Relaxed structures from a DFT study of B on C's site at the C core of the basal 90° Shockley partial in SiC (P63mc)

They can include metastable forms and reference structures, such as a clean host or a free molecule. Learned potentials proposed many of the starting structures, and made any amorphous part.

The defect in the dipole's cell (BC447Si448, charge -1), relaxed in r2SCAN:
896
Lattice="19.5527 -20.1928 -1.5565 17.7566 20.1928 1.5522 0 0 12.3107" pbc="T T T"
C 8.891 -5.51 -0.065
C 17.576 -17.965 -0.013
Si 19.368 -17.342 -0.009
C 19.452 -15.448 -0.01
Si 15.938 -14.796 -0.011
Si 21.243 -14.823 -0.011
C 15.969 -12.905 -0.011
C 21.282 -12.919 -0.013
Si 14.205 -12.276 -0.012
Si 19.512 -12.288 -0.012
Si 24.853 -12.308 -0.019
C 14.204 -10.403 -0.013
C 19.519 -10.395 -0.011
C 24.864 -10.393 -0.014
Si 12.429 -9.792 -0.014
Si 17.742 -9.765 -0.011
Si 23.083 -9.754 -0.012
Si 28.433 -9.76 -0.015
C 12.412 -7.92 -0.02
C 17.72 -7.873 -0.011
C 23.075 -7.842 -0.009
C 28.443 -7.828 -0.008
Si 8.884 -7.355 -0.036
Si 14.171 -7.284 -0.013
Si 19.489 -7.24 -0.01
Si 24.858 -7.197 -0.008
Si 30.235 -7.205 -0.016
C 14.132 -5.41 -0.01
C 19.436 -5.35 -0.008
C 24.829 -5.284 -0.003
C 30.261 -5.287 -0.02
Si 10.646 -4.891 -0.021
Si 5.411 -4.81 -0.021
Si 15.874 -4.749 -0.008
Si 21.201 -4.705 -0.009
Si 32.082 -4.689 -0.011
Si 26.619 -4.618 0.031
C 10.661 -3.066 -0.012
C 5.491 -2.926 -0.019
C 15.777 -2.859 -0.001
C 21.087 -2.81 -0.011
C 32.164 -2.783 -0.016
Si 13.991 -2.255 0.002
Si 3.794 -2.234 0.011
Si 19.266 -2.197 -0.006
Si 24.642 -2.116 0.012
Si 30.376 -2.108 -0.028
C 13.793 -0.371 0.024
C 19.058 -0.313 -0.004
C 36.01 -0.303 -0.005
C 26.564 -2.683 0.092
C 4.055 -0.344 0.071
Si 11.994 0.228 0.068
Si 5.942 0.257 0.124
Si 27.169 0.537 0.371
Si 9.416 0.181 1.19
C 8.075 -3.033 1.354
Si 25.079 0.534 1.404
B 8.948 2.086 1.419
C 20.225 -17.979 1.534
Si 22.036 -17.362 1.537
C 22.116 -15.464 1.53
C 16.804 -15.432 1.527
Si 18.583 -14.808 1.527
Si 23.92 -14.85 1.523
C 13.325 -12.884 1.528
C 18.622 -12.912 1.527
C 23.952 -12.935 1.522
Si 16.856 -12.281 1.527
Si 22.179 -12.294 1.526
C 11.549 -10.413 1.526
C 16.859 -10.398 1.526
C 22.189 -10.392 1.527
C 27.539 -10.403 1.523
Si 9.772 -9.809 1.523
Si 15.084 -9.777 1.527
Si 20.408 -9.761 1.528
Si 25.76 -9.752 1.525
C 9.765 -7.947 1.51
C 15.063 -7.895 1.525
C 20.39 -7.861 1.529
C 25.762 -7.828 1.53
Si 11.53 -7.327 1.525
Si 16.823 -7.257 1.528
Si 22.166 -7.224 1.529
Si 27.549 -7.187 1.535
C 6.258 -5.458 1.515
C 11.511 -5.47 1.528
C 16.773 -5.372 1.531
C 22.118 -5.329 1.531
C 27.557 -5.266 1.547
Si 8.031 -4.877 1.454
Si 13.244 -4.79 1.528
Si 18.526 -4.726 1.531
Si 23.892 -4.675 1.534
Si 29.385 -4.655 1.533
C 2.89 -2.87 1.542
C 13.175 -2.906 1.54
C 18.414 -2.833 1.533
C 23.776 -2.781 1.536
C 29.455 -2.758 1.534
Si 6.378 -2.353 1.526
Si 11.403 -2.317 1.524
Si 16.61 -2.216 1.54
Si 21.938 -2.174 1.533
Si 33.118 -2.173 1.527
C 21.694 -0.292 1.53
C 33.36 -0.281 1.501
Si 19.894 0.328 1.54
Si 35.162 0.336 1.525
Si 29.926 0.394 1.524
C 14.39 2.177 1.55
C 19.727 2.22 1.541
Si 5.179 2.796 1.544
Si 10.763 2.757 1.514
Si 16.154 2.821 1.545
Si 21.469 2.865 1.54
Si 31.857 2.893 1.544
C 5.244 4.702 1.537
C 10.707 4.685 1.533
C 16.071 4.713 1.542
C 21.397 4.749 1.545
C 31.92 4.779 1.543
Si 7.057 5.31 1.509
Si 12.471 5.323 1.54
Si 17.838 5.355 1.542
Si 28.426 5.457 1.548
C 7.074 7.239 1.527
C 12.451 7.237 1.541
C 17.8 7.251 1.543
C 23.119 7.281 1.547
C 28.426 7.32 1.542
Si 10.655 7.853 1.538
Si 16.013 7.87 1.543
Si 21.342 7.887 1.544
Si 26.651 7.914 1.548
C 10.659 9.776 1.542
C 16.008 9.766 1.544
C 21.329 9.764 1.542
C 26.644 9.774 1.538
Si 14.23 10.403 1.544
Si 19.558 10.396 1.543
Si 24.867 10.382 1.54
C 24.866 12.248 1.535
C 14.253 12.311 1.547
C 19.573 12.287 1.544
Si 16.042 12.93 1.547
Si 21.349 12.9 1.542
C 16.097 14.825 1.549
C 21.39 14.78 1.543
Si 17.894 15.451 1.55
Si 27.661 -2.093 1.608
C 11.173 -0.448 1.584
C 1.343 -0.316 1.551
C 16.396 -0.332 1.557
Si 3.154 0.305 1.568
Si 14.571 0.284 1.58
C 3.343 2.196 1.551
C 30.082 2.288 1.558
C 24.911 2.386 1.551
Si 26.662 2.99 1.602
C 26.665 4.845 1.574
Si 23.147 5.403 1.551
C 18.006 17.347 1.556
Si 16.258 17.995 1.552
C 28.156 -0.239 1.738
C 6.748 -0.523 1.764
C 8.281 -0.557 2.484
Si 8.805 -2.366 2.906
Si 8.883 -7.341 3.044
C 8.879 -5.484 3.019
Si 10.618 -4.833 3.048
Si 24.683 -2.119 3.044
C 24.411 -0.237 3.001
C 30.819 -0.249 3.015
Si 22.554 0.36 3.049
Si 7.922 2.734 2.986
C 7.941 4.671 3.043
C 17.571 -17.964 3.066
Si 19.363 -17.341 3.07
C 19.449 -15.447 3.067
Si 15.949 -14.782 3.067
Si 21.24 -14.822 3.066
C 15.976 -12.898 3.067
C 21.28 -12.918 3.065
Si 14.208 -12.278 3.068
Si 19.51 -12.287 3.066
Si 24.853 -12.307 3.06
C 14.206 -10.406 3.066
C 19.519 -10.395 3.067
C 24.865 -10.393 3.064
Si 12.431 -9.796 3.064
Si 17.741 -9.767 3.067
Si 23.084 -9.754 3.066
Si 28.433 -9.759 3.065
C 12.418 -7.93 3.059
C 17.719 -7.874 3.067
C 23.075 -7.842 3.068
C 28.442 -7.827 3.074
Si 14.173 -7.285 3.063
Si 19.488 -7.241 3.068
Si 24.859 -7.198 3.068
Si 30.236 -7.205 3.076
C 14.134 -5.41 3.064
C 19.435 -5.352 3.07
C 24.832 -5.287 3.069
C 30.263 -5.287 3.084
Si 5.412 -4.816 3.064
Si 15.874 -4.747 3.07
Si 21.199 -4.707 3.07
Si 32.089 -4.697 3.075
Si 26.622 -4.62 3.076
C 5.498 -2.941 3.072
C 10.576 -2.944 3.054
C 15.773 -2.855 3.077
C 21.08 -2.815 3.07
C 32.183 -2.802 3.079
C 26.572 -2.687 3.079
Si 3.789 -2.245 3.081
Si 13.981 -2.248 3.083
Si 19.263 -2.199 3.073
Si 30.413 -2.112 3.07
C 13.706 -0.369 3.138
C 3.971 -0.349 3.111
C 19.048 -0.315 3.072
C 35.999 -0.302 3.076
Si 5.768 0.249 3.149
Si 0.504 0.322 3.094
Si 17.247 0.311 3.085
Si 32.563 0.36 3.052
C 6.034 2.138 3.086
C 11.69 2.119 3.096
C 17.074 2.204 3.082
C 22.355 2.246 3.081
C 32.708 2.255 3.077
C 27.526 2.376 3.148
Si 13.458 2.78 3.093
Si 18.826 2.843 3.079
Si 24.071 2.929 3.101
Si 34.484 2.87 3.077
Si 29.276 2.998 3.093
C 13.382 4.684 3.081
C 18.743 4.731 3.081
C 24.031 4.8 3.101
C 29.299 4.85 3.083
Si 9.756 5.277 3.061
Si 15.157 5.335 3.083
Si 20.501 5.373 3.082
Si 25.782 5.444 3.107
Si 31.069 5.435 3.082
C 9.758 7.215 3.076
C 15.125 7.241 3.082
C 20.464 7.262 3.083
C 25.77 7.309 3.091
Si 7.977 7.864 3.071
Si 13.334 7.863 3.082
Si 18.683 7.878 3.082
Si 23.994 7.903 3.086
Si 29.31 7.917 3.082
C 13.334 9.771 3.084
C 18.673 9.765 3.082
C 23.984 9.768 3.08
Si 11.553 10.42 3.082
Si 16.899 10.399 3.083
Si 22.211 10.39 3.081
C 11.57 12.346 3.085
C 16.92 12.298 3.085
C 22.217 12.269 3.08
Si 18.701 12.919 3.084
Si 23.991 12.868 3.073
Si 13.368 12.951 3.085
C 18.755 14.808 3.087
C 13.413 14.853 3.086
Si 20.542 15.429 3.085
Si 15.224 15.468 3.088
C 15.329 17.366 3.089
Si 18.914 17.981 3.095
Si 11.821 0.221 3.175
Si 27.876 0.564 3.444
Si 8.342 0.22 4.287
C 8.058 -3.018 4.498
Si 29.97 0.539 4.473
C 8.783 2.085 4.529
C 20.222 -17.977 4.609
Si 22.029 -17.358 4.613
C 22.113 -15.461 4.605
C 16.802 -15.434 4.606
Si 18.582 -14.809 4.607
Si 23.916 -14.847 4.598
C 13.322 -12.891 4.607
C 18.621 -12.912 4.606
C 23.949 -12.933 4.598
Si 16.856 -12.281 4.607
Si 22.177 -12.293 4.603
C 11.549 -10.413 4.603
C 16.859 -10.398 4.606
C 22.189 -10.391 4.605
C 27.539 -10.404 4.601
Si 9.773 -9.81 4.598
Si 15.084 -9.775 4.605
Si 20.408 -9.76 4.605
Si 25.761 -9.751 4.603
C 9.766 -7.949 4.583
C 15.062 -7.893 4.604
C 20.392 -7.859 4.607
C 25.761 -7.826 4.608
Si 11.528 -7.324 4.589
Si 16.823 -7.256 4.606
Si 22.169 -7.222 4.607
Si 27.545 -7.177 4.613
C 6.257 -5.466 4.597
C 11.508 -5.462 4.581
C 16.772 -5.372 4.608
C 22.125 -5.324 4.608
C 27.535 -5.242 4.626
Si 8.022 -4.871 4.557
Si 13.247 -4.798 4.602
Si 18.525 -4.726 4.609
Si 23.903 -4.668 4.607
Si 29.34 -4.604 4.609
C 2.892 -2.865 4.621
C 13.183 -2.92 4.611
C 18.412 -2.834 4.612
C 23.81 -2.765 4.599
C 29.337 -2.63 4.606
Si 11.414 -2.364 4.622
Si 6.381 -2.296 4.608
Si 16.611 -2.216 4.616
Si 21.95 -2.172 4.602
Si 33.129 -2.174 4.609
C 1.357 -0.317 4.642
C 16.409 -0.332 4.623
C 21.694 -0.293 4.579
C 33.36 -0.282 4.607
Si 14.596 0.287 4.638
Si 19.892 0.328 4.601
Si 35.159 0.337 4.618
Si 25.119 0.386 4.6
C 3.352 2.192 4.641
C 14.408 2.181 4.626
C 19.722 2.22 4.616
C 24.958 2.284 4.632
C 30.14 2.39 4.622
Si 10.676 2.678 4.591
Si 5.188 2.784 4.632
Si 16.164 2.824 4.622
Si 21.463 2.865 4.617
Si 31.89 2.936 4.618
C 10.654 4.62 4.609
C 5.249 4.694 4.62
C 16.075 4.715 4.62
C 21.394 4.75 4.621
C 26.663 4.832 4.649
C 31.939 4.808 4.619
Si 7.061 5.305 4.591
Si 12.449 5.293 4.614
Si 17.841 5.356 4.62
Si 23.141 5.416 4.627
Si 28.426 5.446 4.631
C 7.075 7.235 4.61
C 12.436 7.217 4.617
C 17.801 7.252 4.621
C 23.115 7.289 4.624
C 28.426 7.314 4.623
Si 10.651 7.854 4.614
Si 16.014 7.87 4.62
Si 21.34 7.89 4.622
Si 26.651 7.913 4.626
C 10.658 9.776 4.62
C 16.008 9.766 4.621
C 21.328 9.766 4.62
C 26.643 9.772 4.616
Si 14.23 10.405 4.622
Si 19.558 10.397 4.621
Si 24.869 10.384 4.617
C 14.253 12.313 4.624
C 19.572 12.286 4.622
C 24.867 12.252 4.612
Si 16.042 12.931 4.624
Si 21.348 12.899 4.62
C 16.097 14.826 4.626
C 21.39 14.778 4.621
Si 17.894 15.452 4.626
C 18.004 17.35 4.633
Si 16.255 17.995 4.63
Si 27.38 -2.064 4.674
C 6.594 -0.403 4.691
Si 3.179 0.301 4.668
Si 26.668 2.972 4.676
C 11.026 -0.537 4.831
C 26.894 -0.233 4.799
C 9.482 -0.557 5.51
Si 8.975 -2.386 5.968
C 17.573 -17.965 6.142
Si 19.364 -17.341 6.147
C 19.45 -15.448 6.145
Si 15.938 -14.795 6.145
Si 21.24 -14.822 6.145
C 15.969 -12.905 6.144
C 21.28 -12.918 6.143
Si 14.205 -12.276 6.144
Si 19.511 -12.287 6.144
Si 24.852 -12.308 6.136
C 14.204 -10.403 6.143
C 19.519 -10.394 6.144
C 24.864 -10.394 6.142
Si 12.429 -9.792 6.141
Si 17.742 -9.765 6.144
Si 23.083 -9.754 6.143
Si 28.434 -9.758 6.14
C 12.412 -7.919 6.136
C 17.72 -7.873 6.144
C 23.075 -7.842 6.146
C 28.443 -7.827 6.147
Si 8.884 -7.355 6.12
Si 14.17 -7.283 6.142
Si 19.489 -7.24 6.146
Si 24.858 -7.197 6.147
Si 30.236 -7.205 6.139
C 8.891 -5.509 6.093
C 14.13 -5.407 6.145
C 19.436 -5.35 6.147
C 30.261 -5.287 6.135
Si 10.645 -4.888 6.135
Si 5.411 -4.811 6.134
Si 15.873 -4.748 6.148
Si 21.201 -4.705 6.146
Si 32.082 -4.689 6.144
C 10.654 -3.059 6.144
C 5.491 -2.927 6.136
C 21.087 -2.81 6.144
C 32.164 -2.783 6.139
Si 19.266 -2.197 6.149
Si 30.376 -2.108 6.127
C 24.234 -0.261 6.104
C 30.641 -0.216 6.08
Si 22.49 0.35 6.129
Si 32.496 0.371 6.125
C 11.689 2.121 6.142
Si 7.951 2.722 6.095
C 7.953 4.65 6.129
Si 9.757 5.28 6.143
Si 7.976 7.867 6.148
C 24.829 -5.284 6.152
Si 26.619 -4.617 6.187
C 15.774 -2.858 6.155
C 26.564 -2.683 6.247
Si 13.987 -2.253 6.156
Si 3.792 -2.236 6.166
Si 24.642 -2.116 6.167
C 13.786 -0.367 6.18
C 4.052 -0.344 6.227
C 19.058 -0.312 6.152
C 36.01 -0.303 6.15
Si 11.988 0.229 6.222
Si 0.499 0.324 6.168
Si 17.242 0.311 6.165
C 6.09 2.144 6.187
C 17.073 2.204 6.163
C 22.347 2.246 6.151
C 32.696 2.256 6.155
C 27.514 2.353 6.227
Si 13.463 2.792 6.152
Si 18.826 2.841 6.159
Si 24.066 2.933 6.154
Si 29.268 2.946 6.176
Si 34.479 2.867 6.158
C 13.382 4.688 6.155
C 18.743 4.729 6.16
C 24.028 4.802 6.159
C 29.293 4.818 6.169
Si 15.158 5.337 6.156
Si 20.501 5.372 6.161
Si 25.782 5.441 6.181
Si 31.063 5.424 6.16
C 9.757 7.213 6.152
C 15.124 7.24 6.158
C 20.464 7.261 6.161
C 25.769 7.308 6.167
Si 13.333 7.858 6.155
Si 18.683 7.878 6.16
Si 23.994 7.902 6.163
Si 29.31 7.918 6.16
C 13.335 9.766 6.159
C 18.673 9.765 6.16
C 23.984 9.768 6.157
Si 11.555 10.414 6.159
Si 16.899 10.399 6.161
Si 22.211 10.39 6.158
C 11.576 12.334 6.163
C 16.92 12.298 6.162
C 22.217 12.268 6.158
Si 13.37 12.949 6.165
Si 18.701 12.919 6.162
Si 23.992 12.865 6.152
C 13.419 14.849 6.168
C 18.755 14.809 6.164
Si 20.542 15.432 6.163
Si 15.227 15.466 6.166
C 15.335 17.365 6.17
Si 18.915 17.981 6.175
Si 5.933 0.247 6.278
Si 27.169 0.537 6.527
Si 9.404 0.205 7.354
C 8.073 -3.031 7.516
Si 8.031 -4.877 7.611
Si 25.079 0.534 7.559
C 8.965 2.097 7.567
C 20.223 -17.979 7.687
Si 22.032 -17.361 7.69
C 22.114 -15.463 7.684
C 16.804 -15.432 7.683
Si 18.583 -14.808 7.683
Si 23.917 -14.848 7.677
C 13.325 -12.884 7.683
C 18.621 -12.911 7.682
C 23.949 -12.934 7.676
Si 16.856 -12.281 7.682
Si 22.177 -12.293 7.681
C 11.549 -10.413 7.681
C 16.859 -10.398 7.682
C 22.189 -10.391 7.682
C 27.54 -10.402 7.677
Si 9.773 -9.809 7.679
Si 15.084 -9.777 7.682
Si 20.408 -9.761 7.683
Si 25.76 -9.752 7.681
C 9.765 -7.947 7.666
C 15.063 -7.895 7.68
C 20.39 -7.861 7.684
C 25.762 -7.828 7.685
Si 11.53 -7.326 7.68
Si 16.823 -7.256 7.683
Si 22.167 -7.224 7.685
Si 27.55 -7.187 7.69
C 6.257 -5.458 7.671
C 11.51 -5.467 7.683
C 16.773 -5.372 7.686
C 22.118 -5.329 7.686
C 27.557 -5.266 7.702
Si 13.241 -4.787 7.683
Si 18.526 -4.725 7.686
Si 23.892 -4.675 7.689
Si 29.385 -4.655 7.688
C 2.889 -2.87 7.697
C 13.169 -2.898 7.695
C 18.414 -2.833 7.688
C 23.776 -2.78 7.691
C 29.455 -2.758 7.689
Si 6.375 -2.357 7.681
Si 11.395 -2.31 7.68
Si 16.61 -2.216 7.695
Si 21.938 -2.175 7.688
Si 33.118 -2.173 7.683
C 11.157 -0.423 7.745
C 1.343 -0.316 7.707
C 16.394 -0.331 7.712
C 21.694 -0.293 7.685
C 33.359 -0.281 7.656
Si 3.153 0.305 7.724
Si 14.57 0.285 7.736
Si 19.894 0.328 7.695
Si 35.161 0.337 7.68
Si 29.926 0.394 7.68
C 3.345 2.197 7.707
C 14.384 2.178 7.704
C 19.728 2.22 7.696
C 30.082 2.288 7.714
C 24.911 2.386 7.707
Si 5.178 2.798 7.7
Si 10.751 2.754 7.672
Si 16.153 2.821 7.7
Si 21.47 2.865 7.695
Si 31.857 2.893 7.699
C 5.244 4.702 7.691
C 10.686 4.66 7.687
C 16.069 4.712 7.698
C 21.398 4.749 7.7
C 26.665 4.845 7.729
C 31.92 4.779 7.699
Si 7.056 5.31 7.664
Si 12.467 5.313 7.695
Si 17.837 5.355 7.698
Si 23.147 5.403 7.706
Si 28.426 5.457 7.703
C 7.075 7.236 7.682
C 12.443 7.227 7.696
C 17.799 7.251 7.698
C 23.119 7.281 7.702
C 28.426 7.32 7.698
Si 10.652 7.852 7.694
Si 16.012 7.869 7.698
Si 21.342 7.887 7.7
Si 26.651 7.914 7.703
C 10.658 9.775 7.697
C 16.008 9.765 7.699
C 21.33 9.764 7.698
C 26.644 9.774 7.693
Si 14.229 10.402 7.699
Si 19.559 10.396 7.699
Si 24.867 10.382 7.695
C 24.866 12.248 7.69
C 14.253 12.31 7.702
C 19.573 12.287 7.7
Si 16.042 12.93 7.702
Si 21.349 12.9 7.697
C 16.097 14.824 7.705
C 21.39 14.78 7.698
Si 17.894 15.451 7.705
C 18.005 17.347 7.711
Si 16.258 17.995 7.708
Si 27.661 -2.093 7.763
Si 26.662 2.99 7.758
C 6.744 -0.522 7.912
C 28.156 -0.239 7.893
C 8.277 -0.53 8.623
Si 8.808 -2.356 9.061
Si 7.942 2.718 9.119
C 17.571 -17.964 9.221
Si 19.363 -17.341 9.225
C 19.449 -15.447 9.223
Si 15.949 -14.782 9.223
Si 21.24 -14.822 9.222
C 15.976 -12.898 9.223
C 21.28 -12.918 9.22
Si 14.208 -12.278 9.223
Si 19.51 -12.287 9.222
Si 24.853 -12.307 9.212
C 14.206 -10.406 9.221
C 19.519 -10.395 9.222
C 24.864 -10.393 9.219
Si 12.432 -9.796 9.219
Si 17.741 -9.767 9.222
Si 23.084 -9.754 9.221
Si 28.433 -9.759 9.22
C 12.419 -7.93 9.213
C 17.719 -7.874 9.222
C 23.075 -7.842 9.223
C 28.442 -7.827 9.23
Si 8.883 -7.342 9.2
Si 14.173 -7.285 9.217
Si 19.488 -7.241 9.223
Si 24.859 -7.198 9.224
Si 30.236 -7.205 9.231
C 8.879 -5.485 9.174
C 14.134 -5.409 9.217
C 19.435 -5.352 9.225
C 24.832 -5.287 9.225
C 30.263 -5.287 9.24
Si 5.411 -4.816 9.22
Si 10.618 -4.832 9.203
Si 15.874 -4.746 9.225
Si 21.199 -4.707 9.225
Si 32.089 -4.697 9.23
Si 26.622 -4.62 9.231
C 5.497 -2.94 9.228
C 10.576 -2.941 9.209
C 15.773 -2.854 9.231
C 21.08 -2.815 9.225
C 32.183 -2.802 9.234
C 26.572 -2.687 9.234
Si 3.788 -2.245 9.236
Si 13.98 -2.248 9.239
Si 19.263 -2.199 9.228
Si 24.683 -2.119 9.2
Si 30.413 -2.112 9.226
C 19.048 -0.315 9.227
C 35.999 -0.302 9.231
C 24.411 -0.237 9.156
C 30.819 -0.249 9.17
Si 0.503 0.322 9.249
Si 17.248 0.311 9.239
Si 22.554 0.36 9.204
Si 32.563 0.36 9.208
C 6.06 2.134 9.221
C 11.663 2.119 9.242
C 17.076 2.204 9.235
C 22.356 2.246 9.236
C 32.708 2.255 9.232
Si 13.451 2.779 9.246
Si 18.827 2.843 9.233
Si 34.483 2.871 9.232
Si 29.276 2.998 9.249
C 7.95 4.647 9.18
C 13.377 4.681 9.237
C 18.743 4.73 9.235
C 29.299 4.85 9.238
Si 9.756 5.276 9.224
Si 15.155 5.333 9.238
Si 20.501 5.373 9.237
Si 31.07 5.435 9.237
C 9.756 7.21 9.231
C 15.123 7.239 9.237
C 20.464 7.262 9.238
C 25.77 7.309 9.246
Si 7.976 7.867 9.224
Si 13.331 7.859 9.238
Si 18.683 7.878 9.237
Si 23.994 7.903 9.241
Si 29.31 7.917 9.237
C 13.333 9.768 9.238
C 18.673 9.765 9.237
C 23.984 9.768 9.235
Si 11.553 10.419 9.237
Si 16.899 10.399 9.238
Si 22.212 10.39 9.236
C 11.57 12.345 9.24
C 16.92 12.298 9.24
C 22.218 12.269 9.235
Si 18.701 12.919 9.239
Si 23.991 12.869 9.229
Si 13.368 12.951 9.24
C 18.755 14.808 9.242
C 13.413 14.852 9.241
Si 20.541 15.429 9.24
Si 15.224 15.468 9.243
C 15.329 17.366 9.244
C 13.704 -0.367 9.292
C 3.973 -0.348 9.266
Si 5.771 0.244 9.304
Si 11.822 0.217 9.342
C 27.526 2.376 9.304
Si 24.071 2.929 9.256
C 24.031 4.8 9.256
Si 25.783 5.444 9.262
Si 18.913 17.981 9.25
Si 27.876 0.564 9.599
Si 8.351 0.217 10.449
C 8.055 -3.018 10.646
Si 29.969 0.539 10.628
C 8.791 2.081 10.63
C 9.766 -7.949 10.738
Si 11.529 -7.325 10.743
C 11.509 -5.463 10.735
Si 8.02 -4.872 10.709
C 21.694 -0.293 10.735
Si 7.059 5.306 10.742
C 20.224 -17.977 10.762
Si 22.033 -17.359 10.765
C 22.115 -15.462 10.759
C 16.802 -15.435 10.762
Si 18.583 -14.809 10.763
Si 23.92 -14.848 10.752
C 13.322 -12.891 10.762
C 18.621 -12.912 10.761
C 23.951 -12.934 10.752
Si 16.856 -12.281 10.762
Si 22.178 -12.294 10.758
C 11.55 -10.413 10.758
C 16.859 -10.398 10.762
C 22.189 -10.392 10.76
C 27.538 -10.405 10.755
Si 9.773 -9.81 10.753
Si 15.084 -9.775 10.76
Si 20.409 -9.76 10.761
Si 25.76 -9.752 10.759
C 15.062 -7.893 10.758
C 20.392 -7.859 10.762
C 25.76 -7.826 10.763
Si 16.823 -7.256 10.761
Si 22.169 -7.222 10.762
Si 27.545 -7.178 10.769
C 6.257 -5.466 10.752
C 16.772 -5.372 10.763
C 22.125 -5.324 10.763
C 27.535 -5.242 10.781
Si 13.249 -4.801 10.757
Si 18.526 -4.726 10.764
Si 23.903 -4.668 10.762
Si 29.34 -4.604 10.765
C 2.892 -2.865 10.777
C 13.188 -2.924 10.766
C 18.413 -2.834 10.767
C 23.81 -2.765 10.754
C 29.337 -2.63 10.761
Si 11.421 -2.368 10.779
Si 6.381 -2.296 10.765
Si 16.612 -2.217 10.771
Si 21.95 -2.172 10.758
Si 33.129 -2.174 10.765
Si 27.38 -2.064 10.829
C 6.601 -0.402 10.845
C 1.358 -0.316 10.796
C 16.41 -0.332 10.777
C 33.36 -0.282 10.763
Si 3.181 0.301 10.823
Si 14.598 0.287 10.794
Si 19.892 0.328 10.756
Si 35.159 0.337 10.773
Si 25.119 0.386 10.755
C 3.352 2.192 10.784
C 14.41 2.18 10.773
C 19.722 2.22 10.771
C 24.958 2.284 10.788
C 30.14 2.39 10.777
Si 10.677 2.675 10.765
Si 5.188 2.785 10.78
Si 16.165 2.824 10.773
Si 21.463 2.865 10.772
Si 31.89 2.936 10.773
Si 26.668 2.972 10.831
C 10.653 4.618 10.769
C 5.248 4.694 10.767
C 16.075 4.715 10.774
C 21.394 4.75 10.776
C 26.662 4.832 10.805
C 31.939 4.808 10.774
Si 12.449 5.292 10.775
Si 17.841 5.356 10.775
Si 23.141 5.416 10.782
Si 28.425 5.446 10.787
C 7.074 7.236 10.754
C 12.436 7.217 10.774
C 17.801 7.252 10.775
C 23.115 7.289 10.779
C 28.426 7.313 10.778
Si 10.65 7.853 10.772
Si 16.014 7.87 10.775
Si 21.34 7.89 10.777
Si 26.651 7.913 10.782
C 10.658 9.776 10.774
C 16.008 9.766 10.776
C 21.328 9.766 10.775
C 26.643 9.771 10.771
Si 14.23 10.405 10.776
Si 19.557 10.397 10.776
Si 24.869 10.384 10.772
C 14.253 12.313 10.778
C 19.572 12.286 10.778
C 24.867 12.252 10.767
Si 16.042 12.931 10.779
Si 21.348 12.899 10.775
C 16.097 14.826 10.781
C 21.39 14.779 10.777
Si 17.894 15.452 10.782
C 18.004 17.35 10.788
Si 16.254 17.995 10.785
C 11.039 -0.545 10.981
C 26.894 -0.233 10.955
C 9.499 -0.589 11.634
Si 8.983 -2.391 12.112
C 30.642 -0.216 12.235
Si 7.935 2.733 12.228
C 24.233 -0.261 12.259
Si 0.5 0.323 12.323
Si 17.242 0.311 12.32
Si 22.489 0.35 12.284
Si 32.496 0.371 12.28
C 11.72 2.118 12.286
C 6.063 2.15 12.321
C 17.072 2.204 12.317
C 22.346 2.245 12.307
C 32.696 2.256 12.311
Si 13.472 2.792 12.304
Si 18.826 2.84 12.314
Si 24.065 2.933 12.31
Si 29.267 2.946 12.331
Si 34.479 2.867 12.314
C 7.942 4.675 12.267
C 13.388 4.691 12.311
C 18.743 4.729 12.314
C 24.028 4.802 12.314
C 29.293 4.818 12.324
Si 9.754 5.277 12.307
Si 15.16 5.338 12.311
Si 20.501 5.372 12.316
Si 25.782 5.441 12.336
Si 31.063 5.424 12.315
C 9.758 7.215 12.308
C 15.127 7.242 12.313
C 20.464 7.261 12.316
C 25.769 7.308 12.322
Si 7.977 7.863 12.301
Si 13.335 7.861 12.311
Si 18.683 7.878 12.315
Si 23.994 7.902 12.318
Si 29.31 7.918 12.315
C 13.335 9.769 12.312
C 18.673 9.765 12.315
C 23.984 9.768 12.312
Si 11.555 10.415 12.314
Si 16.899 10.399 12.316
Si 22.211 10.39 12.314
C 11.575 12.334 12.318
C 16.92 12.299 12.317
C 22.217 12.268 12.313
Si 13.37 12.949 12.319
Si 18.701 12.919 12.317
Si 23.991 12.864 12.308
C 13.419 14.849 12.323
C 18.755 14.809 12.319
Si 20.542 15.432 12.319
Si 15.227 15.466 12.322
C 15.335 17.365 12.325
Si 18.915 17.981 12.33
C 27.514 2.353 12.383
